Relaxed structures: Pnma SrIn2O4(001) on P-4m2 Ga2AsP(100) [zincblende (110)]

2 cells of SrIn2O4(001) on 3 of Ga2AsP(100), with [010] along [011]; the film is strained by +3.8% and −2.4% in the plane and −0.6% along its normal. The learned potential PET-MAD placed the film on the substrate, for up to three pairs of terminations. DFT then relaxed up to 6 Å on each side of the interface, with the rest of the substrate held and the rest of the film rigid, and the same atoms of each slab alone.

The interface (18 As, 36 Ga, 32 In, 64 O, 18 P and 16 Sr atoms), relaxed in r2SCAN+rVV10:
184
Lattice="3.9122 5.5611 0 -7.8245 5.5611 0 0 0 60.48" pbc="T T F"
As 0 0.17 7.569
As -3.912 5.731 7.569
As 0 5.731 7.569
Ga -5.869 4.547 8.304
Ga -1.956 4.547 8.304
Ga 1.956 4.547 8.304
Ga 0.007 1.435 9.691
Ga -3.906 6.996 9.691
Ga 0.007 6.996 9.691
P -1.951 2.784 9.838
P -5.863 8.345 9.838
P -1.951 8.345 9.838
As 0.004 0.038 11.73
As -3.908 5.599 11.73
As 0.004 5.599 11.73
Ga -1.952 4.15 11.788
Ga 1.96 4.15 11.788
Ga -1.952 9.711 11.788
Ga 0 1.439 13.715
P -1.956 2.781 13.715
P 1.956 2.781 13.715
Ga -3.912 7 13.715
Ga 0 7 13.715
P -1.956 8.342 13.715
As 0 0 15.672
Ga -1.956 4.122 15.672
Ga 1.956 4.122 15.672
As -3.912 5.561 15.672
As 0 5.561 15.672
Ga -1.956 9.683 15.672
Ga 0 1.439 17.628
P -1.956 2.781 17.628
P 1.956 2.781 17.628
Ga -3.912 7 17.628
Ga 0 7 17.628
P -1.956 8.342 17.628
As 0 0 19.584
Ga -1.956 4.122 19.584
Ga 1.956 4.122 19.584
As -3.912 5.561 19.584
As 0 5.561 19.584
Ga -1.956 9.683 19.584
Ga 0 1.439 21.54
P -1.956 2.781 21.54
P 1.956 2.781 21.54
Ga -3.912 7 21.54
Ga 0 7 21.54
P -1.956 8.342 21.54
As 0 0 23.496
Ga -1.956 4.122 23.496
Ga 1.956 4.122 23.496
As -3.912 5.561 23.496
As 0 5.561 23.496
Ga -1.956 9.683 23.496
Ga 0.015 1.457 25.427
Ga 0.015 7.03 25.45
P -5.859 8.352 25.427
P -1.929 2.808 25.459
Ga -3.933 6.957 25.48
P -1.985 8.308 25.455
Ga 1.911 4.224 27.305
Ga -1.873 4.183 27.415
As -3.955 5.416 27.384
As -3.868 11.082 27.407
As 0.01 5.708 27.457
Ga -1.974 9.517 27.497
Ga 0.015 1.893 28.797
P 2.031 2.916 29.238
Ga -4.089 6.835 29.293
P -1.855 2.993 29.448
P -2.042 8.105 29.448
Ga 0.209 6.973 29.59
O -2.482 8.914 30.828
O -4.525 6.151 31
Sr 3.078 4.697 31.691
Sr 1.216 1.904 31.965
O -3.47 3.125 32.244
In -1.487 3.754 32.159
O -1.577 5.831 32.157
In 0.42 6.537 32.151
In -5.049 4.376 32.29
In -3.146 7.08 32.41
O -1.146 1.484 32.47
O 0.746 4.228 32.489
O -6.705 5.362 33.164
O -4.706 8.286 33.209
O -1.896 8.265 33.741
O -3.879 5.519 33.81
O -1.398 3.712 34.335
O 0.553 6.488 34.298
In -1.264 1.528 34.662
In 0.705 4.314 34.67
In -3.422 9.356 34.723
In -5.362 6.547 34.835
Sr -3.784 3.325 35.116
Sr -1.81 6.105 35.168
O 0.796 2.163 35.306
O 2.741 4.964 35.347
O -5.923 4.841 35.969
O -3.944 7.654 35.969
O -1.973 2.05 36.672
O -0.017 4.83 36.672
O -3.121 4.952 37.247
O -1.165 7.733 37.247
Sr 0.102 0.575 37.433
Sr 2.058 3.355 37.433
In -1.454 3.764 37.926
In -5.155 4.309 37.902
In 0.502 6.544 37.926
In -3.199 7.09 37.902
O -5.366 6.542 38.293
O -3.41 9.323 38.293
O 0.117 2.663 38.938
O 2.074 5.443 38.938
O -2.775 2.614 39.386
O -0.819 5.395 39.386
O -5.117 4.297 40.031
O -3.161 7.078 40.031
In -1.204 1.515 40.399
In 0.752 4.296 40.399
In -5.329 6.527 40.421
In -3.373 9.308 40.421
Sr -2.759 4.706 40.892
Sr -0.803 7.487 40.892
O -7.362 5.886 41.077
O -5.406 8.667 41.077
O -0.685 3.23 41.653
O 1.271 6.011 41.653
O -4.598 6.01 42.394
O -2.642 8.79 42.394
O -3.451 3.106 42.971
O -1.495 5.887 42.971
Sr 1.154 1.927 43.153
Sr 3.11 4.708 43.153
In -1.417 3.747 43.627
In -5.117 4.295 43.648
In 0.539 6.527 43.627
In -3.161 7.076 43.648
O -1.204 1.516 44.016
O 0.752 4.297 44.016
O -6.687 5.398 44.661
O -4.731 8.178 44.661
O -3.794 5.445 45.11
O -1.838 8.225 45.11
O -1.454 3.759 45.754
O 0.502 6.539 45.754
In -1.242 1.529 46.145
In 0.715 4.31 46.145
In -5.365 6.546 46.122
In -3.409 9.326 46.122
Sr -3.811 3.352 46.614
Sr -1.855 6.132 46.614
O 0.792 2.171 46.802
O 2.748 4.952 46.802
O -5.885 4.832 47.375
O -3.929 7.613 47.375
O -1.987 2.06 48.078
O -0.031 4.841 48.078
O -3.137 4.962 48.721
O -1.181 7.743 48.721
Sr 0.079 0.597 48.891
Sr 2.035 3.378 48.891
In -1.432 3.751 49.335
In 0.525 6.532 49.335
In -5.144 4.303 49.373
In -3.188 7.083 49.373
O -5.325 6.517 49.697
O -3.369 9.297 49.697
O 0.111 2.66 50.343
O 2.067 5.441 50.343
O -2.883 2.7 50.709
O -0.927 5.48 50.709
O -5.229 4.353 51.676
O -3.273 7.133 51.676
In -5.549 6.704 51.767
In -3.592 9.484 51.767
In -1.291 1.586 51.959
In 0.665 4.366 51.959
Sr -2.763 4.695 52.137
Sr -0.807 7.476 52.137
O -7.397 5.93 52.315
O -5.441 8.71 52.315
O -0.951 3.427 52.915
O 1.005 6.208 52.915

The strained slab of Pnma SrIn2O4(001) alone (32 In, 64 O and 16 Sr atoms), relaxed in r2SCAN+rVV10:
112
Lattice="3.9122 5.5611 0 -7.8245 5.5611 0 0 0 35.84" pbc="T T F"
O -4.847 6.207 7.028
O -2.891 8.988 7.028
O -3.477 3.153 7.632
O -1.52 5.933 7.632
Sr 1.163 1.912 7.803
Sr 3.12 4.693 7.803
In -5.189 4.369 7.996
In -3.233 7.149 7.996
In -1.625 3.924 8.178
In 0.332 6.704 8.178
O -1.305 1.572 8.276
O 0.651 4.352 8.276
O -6.785 5.484 9.235
O -4.83 8.264 9.235
O -3.794 5.444 9.6
O -1.838 8.224 9.6
O -1.412 3.745 10.246
O 0.544 6.526 10.246
In -1.231 1.532 10.579
In 0.725 4.312 10.579
In -5.339 6.539 10.613
In -3.382 9.319 10.613
Sr -3.829 3.382 11.064
Sr -1.872 6.162 11.064
O 0.779 2.19 11.221
O 2.735 4.97 11.221
O -5.891 4.846 11.859
O -3.935 7.627 11.859
O -1.968 2.056 12.568
O -0.012 4.837 12.568
O -3.116 4.959 13.144
O -1.16 7.739 13.144
Sr 0.107 0.581 13.33
Sr 2.063 3.362 13.33
In -1.449 3.771 13.822
In -5.149 4.316 13.798
In 0.507 6.551 13.822
In -3.193 7.097 13.798
O -5.361 6.549 14.19
O -3.405 9.33 14.19
O 0.123 2.669 14.834
O 2.079 5.45 14.834
O -2.77 2.621 15.282
O -0.814 5.401 15.282
O -5.112 4.304 15.927
O -3.156 7.085 15.927
In -1.199 1.522 16.296
In 0.757 4.303 16.296
In -5.323 6.534 16.318
In -3.367 9.315 16.318
Sr -2.754 4.713 16.789
Sr -0.798 7.494 16.789
O -7.357 5.893 16.973
O -5.401 8.673 16.973
O -0.68 3.237 17.549
O 1.276 6.017 17.549
O -4.593 6.017 18.291
O -2.637 8.797 18.291
O -3.445 3.113 18.867
O -1.489 5.893 18.867
Sr 1.159 1.934 19.05
Sr 3.115 4.715 19.05
In -1.411 3.753 19.523
In -5.112 4.302 19.545
In 0.545 6.534 19.523
In -3.155 7.083 19.545
O -1.199 1.523 19.913
O 0.757 4.303 19.913
O -6.682 5.404 20.557
O -4.726 8.185 20.557
O -3.789 5.452 21.006
O -1.833 8.232 21.006
O -1.449 3.766 21.65
O 0.507 6.546 21.65
In -1.236 1.536 22.041
In 0.72 4.316 22.041
In -5.36 6.553 22.018
In -3.404 9.333 22.018
Sr -3.806 3.359 22.511
Sr -1.85 6.139 22.511
O 0.798 2.178 22.698
O 2.754 4.958 22.698
O -5.88 4.839 23.271
O -3.923 7.619 23.271
O -1.982 2.067 23.974
O -0.026 4.847 23.974
O -3.132 4.969 24.618
O -1.176 7.749 24.618
Sr 0.084 0.604 24.788
Sr 2.04 3.385 24.788
In -1.426 3.758 25.231
In 0.53 6.538 25.231
In -5.138 4.309 25.269
In -3.182 7.09 25.269
O -5.32 6.523 25.594
O -3.363 9.304 25.594
O 0.116 2.667 26.239
O 2.072 5.447 26.239
O -2.878 2.706 26.605
O -0.922 5.487 26.605
O -5.224 4.359 27.573
O -3.268 7.14 27.573
In -5.543 6.71 27.663
In -3.587 9.491 27.663
In -1.286 1.592 27.856
In 0.67 4.373 27.856
Sr -2.758 4.702 28.033
Sr -0.802 7.482 28.033
O -7.392 5.936 28.211
O -5.436 8.717 28.211
O -0.946 3.434 28.811
O 1.01 6.214 28.811

The interface (18 As, 36 Ga, 32 In, 64 O, 18 P and 16 Sr atoms), relaxed in r2SCAN+rVV10:
184
Lattice="3.9122 5.5611 0 -7.8245 5.5611 0 0 0 60.48" pbc="T T F"
P -1.956 2.947 7.586
P 1.956 2.947 7.586
P -1.956 8.508 7.586
Ga -0.001 1.808 8.127
Ga -3.914 7.369 8.127
Ga -0.001 7.369 8.127
Ga -1.951 4.116 9.654
Ga 1.961 4.116 9.654
As -3.907 5.553 9.697
As 0.005 5.552 9.697
Ga -1.951 9.678 9.654
As -3.907 11.114 9.697
Ga 0.002 1.443 11.668
P -1.955 2.796 11.655
P 1.958 2.796 11.655
Ga -3.91 7.005 11.668
Ga 0.002 7.005 11.668
P -1.955 8.357 11.655
As 0 0 13.615
Ga -1.956 4.122 13.615
Ga 1.956 4.122 13.615
As -3.912 5.561 13.615
As 0 5.561 13.615
Ga -1.956 9.683 13.615
Ga 0 1.439 15.572
P -1.956 2.781 15.572
P 1.956 2.781 15.572
Ga -3.912 7 15.572
Ga 0 7 15.572
P -1.956 8.342 15.572
As 0 0 17.528
Ga -1.956 4.122 17.528
Ga 1.956 4.122 17.528
As -3.912 5.561 17.528
As 0 5.561 17.528
Ga -1.956 9.683 17.528
Ga 0 1.439 19.484
P -1.956 2.781 19.484
P 1.956 2.781 19.484
Ga -3.912 7 19.484
Ga 0 7 19.484
P -1.956 8.342 19.484
As 0 0 21.44
Ga -1.956 4.122 21.44
Ga 1.956 4.122 21.44
As -3.912 5.561 21.44
As 0 5.561 21.44
Ga -1.956 9.683 21.44
Ga 0 1.439 23.396
P -1.956 2.781 23.396
P 1.956 2.781 23.396
Ga -3.912 7 23.396
Ga 0 7 23.396
P -1.956 8.342 23.396
Ga -1.943 4.16 25.345
Ga 1.969 4.162 25.291
As -7.805 5.58 25.34
As -3.943 5.537 25.377
As 0.019 5.604 25.382
Ga -1.975 9.64 25.379
Ga -0.035 1.544 27.233
P -5.835 8.335 27.246
P -1.938 2.92 27.337
P -1.995 8.207 27.291
Ga -3.942 6.873 27.42
Ga 0.082 7.054 27.369
Ga 1.975 4.624 28.628
As 0.089 0.166 29.205
Ga -2.154 9.53 29.198
As -3.962 5.27 29.333
As 0.087 5.764 29.432
Ga -1.698 4.019 29.495
O -4.522 6.058 30.908
O -2.588 8.858 30.915
Sr 1.112 1.853 31.735
Sr 3.13 4.63 31.926
O -3.546 3.014 32.109
In -1.551 3.7 32.123
O -1.539 5.836 32.179
In 0.439 6.498 32.168
In -5.125 4.268 32.343
In -3.122 7.094 32.256
O -1.239 1.393 32.48
O 0.772 4.208 32.458
O -6.702 5.423 33.203
O -4.761 8.107 33.165
O -3.878 5.429 33.73
O -1.939 8.24 33.755
O -1.431 3.655 34.278
O 0.523 6.444 34.324
In 0.665 4.254 34.648
In -1.278 1.479 34.658
In -5.395 6.511 34.718
In -3.431 9.273 34.787
Sr -3.802 3.278 35.136
Sr -1.859 6.055 35.098
O 0.763 2.124 35.322
O 2.723 4.89 35.292
O -5.929 4.809 35.949
O -3.984 7.571 35.949
O -1.998 1.994 36.652
O -0.042 4.774 36.652
O -3.146 4.896 37.228
O -1.19 7.677 37.228
Sr 0.077 0.519 37.414
Sr 2.033 3.299 37.414
In -1.479 3.708 37.906
In -5.179 4.254 37.883
In 0.477 6.489 37.906
In -3.223 7.034 37.883
O -5.391 6.487 38.274
O -3.435 9.267 38.274
O 0.093 2.607 38.919
O 2.049 5.388 38.919
O -2.8 2.558 39.367
O -0.844 5.339 39.367
O -5.141 4.242 40.011
O -3.185 7.022 40.011
In -1.228 1.46 40.38
In 0.728 4.24 40.38
In -5.353 6.472 40.402
In -3.397 9.252 40.402
Sr -2.784 4.651 40.873
Sr -0.828 7.431 40.873
O -7.387 5.83 41.057
O -5.431 8.611 41.057
O -0.709 3.174 41.634
O 1.247 5.955 41.634
O -4.623 5.954 42.375
O -2.667 8.735 42.375
O -3.475 3.05 42.951
O -1.519 5.831 42.951
Sr 1.129 1.872 43.134
Sr 3.085 4.652 43.134
In -1.441 3.691 43.607
In -5.141 4.24 43.629
In 0.515 6.471 43.607
In -3.185 7.02 43.629
O -1.229 1.46 43.997
O 0.727 4.241 43.997
O -6.712 5.342 44.641
O -4.756 8.122 44.641
O -3.819 5.389 45.091
O -1.863 8.17 45.091
O -1.479 3.703 45.735
O 0.477 6.484 45.735
In -1.266 1.473 46.126
In 0.69 4.254 46.126
In -5.39 6.49 46.103
In -3.434 9.271 46.103
Sr -3.836 3.296 46.595
Sr -1.879 6.077 46.595
O 0.768 2.115 46.782
O 2.724 4.896 46.782
O -5.909 4.776 47.356
O -3.953 7.557 47.356
O -2.012 2.004 48.059
O -0.056 4.785 48.059
O -3.162 4.906 48.702
O -1.205 7.687 48.702
Sr 0.054 0.542 48.872
Sr 2.01 3.322 48.872
In -1.456 3.695 49.315
In 0.5 6.476 49.315
In -5.168 4.247 49.353
In -3.212 7.027 49.353
O -5.349 6.461 49.678
O -3.393 9.241 49.678
O 0.086 2.604 50.324
O 2.042 5.385 50.324
O -2.908 2.644 50.69
O -0.952 5.424 50.69
O -5.254 4.297 51.657
In -5.573 6.648 51.748
O -3.297 7.077 51.657
In -3.617 9.429 51.748
In -1.315 1.53 51.94
In 0.641 4.311 51.94
Sr -2.788 4.639 52.117
Sr -0.832 7.42 52.117
O -7.422 5.874 52.295
O -5.466 8.655 52.295
O -0.976 3.372 52.896
O 0.98 6.152 52.896
